Relaxed surfaces of Cs2MgHg2S4 (Ibam)

Miller indices refer to the conventional cell with roughly a = 6.2 Å, b = 11.4 Å, c = 14.5 Å. A slab's termination, or an adsorbate's site, needn't be the most stable one. Unless it was free, the lattice is the bulk crystal's, which may come from another functional.

A (010) slab (8 Cs, 8 Hg, 4 Mg and 16 S atoms), relaxed in r2SCAN+rVV10:
36
Lattice="6.1849 0 0 0 14.5264 0 0 0 25.6211" pbc="T T F"
Cs 4.686 0 8.362
Cs 1.499 7.263 8.362
Hg 0 3.632 8.519
Hg 0 10.895 8.519
S 1.733 2.089 8.566
S 4.452 5.174 8.566
S 4.452 9.352 8.566
S 1.733 12.437 8.566
Mg 3.092 3.632 9.929
Mg 3.092 10.895 9.929
Cs 1.381 0 11.406
S 4.404 2.115 11.38
S 1.781 5.148 11.38
Cs 4.803 7.263 11.406
S 1.781 9.379 11.38
S 4.404 12.411 11.38
Hg 0 3.632 11.838
Hg 0 10.895 11.838
Hg 3.092 3.632 13.783
Hg 3.092 10.895 13.783
Cs 4.474 0 14.215
S 1.312 2.115 14.241
S 4.873 5.148 14.241
Cs 1.711 7.263 14.215
S 4.873 9.379 14.241
S 1.312 12.411 14.241
Mg 0 3.632 15.692
Mg 0 10.895 15.692
S 4.825 2.089 17.055
Hg 3.092 3.632 17.102
S 1.36 5.174 17.055
S 1.36 9.352 17.055
Hg 3.092 10.895 17.102
S 4.825 12.437 17.055
Cs 1.594 0 17.259
Cs 4.591 7.263 17.259

A (031) slab (12 Cs, 12 Hg, 6 Mg and 24 S atoms), relaxed in r2SCAN+rVV10:
54
Lattice="6.1849 0 0 3.0925 22.5213 0 0 0 29.1101" pbc="T T F"
S 4.895 6.542 8.192
Hg 3.103 7.957 8.529
S 1.427 9.479 9.084
Cs 4.607 11.494 9.315
Mg 6.229 7.633 9.899
S 7.549 13.511 10.069
Cs 4.405 3.937 10.295
Hg 3.096 15.02 10.395
S 4.826 16.509 10.827
S 1.305 5.805 11.051
Cs 7.774 18.574 11.153
Hg 3.098 7.197 11.759
S 4.928 8.704 11.77
Mg 6.186 14.671 11.762
S 4.784 20.629 11.878
Cs 1.719 10.796 12.32
Hg 3.042 22.111 12.252
S 4.389 1.092 12.615
S 4.874 12.846 12.8
Cs 1.423 3.119 13.233
S 7.501 15.791 13.536
Hg 6.199 6.732 13.584
Hg 3.096 14.209 13.612
Mg 6.135 21.753 13.607
S 4.44 5.087 13.708
Cs 4.477 17.844 14.085
S 7.492 19.922 14.534
S 1.786 8.015 14.576
Cs 4.801 10.094 15.025
S 1.744 0.329 15.402
Mg 3.142 6.185 15.503
Hg 6.181 13.728 15.498
Hg 3.078 21.205 15.526
S 1.777 12.146 15.574
Cs 4.762 2.297 15.877
S 4.404 15.092 16.31
S 1.796 4.324 16.495
Cs 7.559 17.142 16.79
Hg 6.235 5.827 16.859
S 4.494 7.309 17.232
Mg 3.091 13.267 17.348
S 4.349 19.233 17.34
Hg 6.179 20.741 17.351
Cs 1.503 9.364 17.957
S 7.972 22.133 18.06
S 4.451 11.429 18.283
Hg 6.181 12.918 18.715
Cs 1.78 1.479 18.815
S 7.913 14.426 19.041
Mg 3.048 20.304 19.211
Cs 4.67 16.443 19.795
S 7.851 18.458 20.026
Hg 6.175 19.981 20.581
S 4.383 21.396 20.919

A (011) slab (8 Cs, 8 Hg, 4 Mg and 16 S atoms), relaxed in r2SCAN+rVV10:
36
Lattice="6.1849 0 0 3.0925 9.2292 0 0 0 33.9569" pbc="T T F"
S 4.438 4.824 8.207
Cs 4.885 1.538 9.059
Hg 6.225 5.988 9.08
S 7.936 7.207 10.113
Mg 3.093 5.112 10.21
S 1.808 2.99 10.479
Cs 4.782 8.795 11.412
Hg 6.199 3.928 11.735
S 4.392 5.357 12.335
S 4.892 1.248 12.642
Hg 3.108 2.688 13.278
Cs 7.634 7.023 13.646
S 1.323 3.619 14.546
Mg 6.189 1.546 14.723
S 4.408 8.696 14.921
Cs 4.526 5.29 15.853
Hg 3.097 0.473 16.095
S 4.88 1.852 16.788
S 7.49 6.959 17.169
Hg 3.088 8.338 17.862
Cs 1.658 3.522 18.104
S 1.777 0.115 19.036
Mg 6.181 7.266 19.234
S 4.862 5.192 19.411
Cs 4.735 1.788 20.311
Hg 3.077 6.123 20.679
S 7.478 7.563 21.315
S 1.793 3.454 21.622
Hg 6.171 4.883 22.222
Cs 1.403 0.016 22.545
S 4.377 5.821 23.477
Mg 3.092 3.699 23.747
S 4.434 1.604 23.844
Hg 6.145 2.823 24.877
Cs 7.485 7.273 24.898
S 1.747 3.987 25.75

A (001) slab (8 Cs, 8 Hg, 4 Mg and 16 S atoms), relaxed in r2SCAN+rVV10:
36
Lattice="6.1849 0 0 0 11.3884 0 0 0 30.9064" pbc="T T F"
Cs 4.426 1.447 8.611
Cs 4.851 7.141 8.611
S 1.312 1.516 10.318
S 4.345 4.292 10.304
S 1.781 7.211 10.318
S 4.932 9.986 10.304
Hg 0.034 4 11.705
Hg 3.059 9.694 11.705
Mg 0.03 0.039 11.823
Mg 3.063 5.733 11.823
Hg 3.032 1.882 11.93
Hg 0.06 7.577 11.93
S 1.759 4.27 13.31
S 1.333 9.965 13.31
S 4.87 1.431 13.357
S 4.408 7.125 13.357
Cs 4.753 4.258 15.398
Cs 4.524 9.952 15.398
Cs 1.661 1.437 15.508
Cs 1.432 7.131 15.508
S 1.777 4.263 17.549
S 1.315 9.958 17.549
S 4.852 1.424 17.596
S 4.426 7.118 17.596
Hg 6.125 3.812 18.976
Hg 3.152 9.506 18.976
Mg 3.122 5.656 19.084
Mg 6.155 11.35 19.084
Hg 3.126 1.694 19.201
Hg 6.151 7.388 19.201
S 1.253 1.402 20.602
S 4.404 4.178 20.588
S 1.84 7.096 20.602
S 4.873 9.872 20.588
Cs 1.334 4.247 22.296
Cs 1.759 9.941 22.296
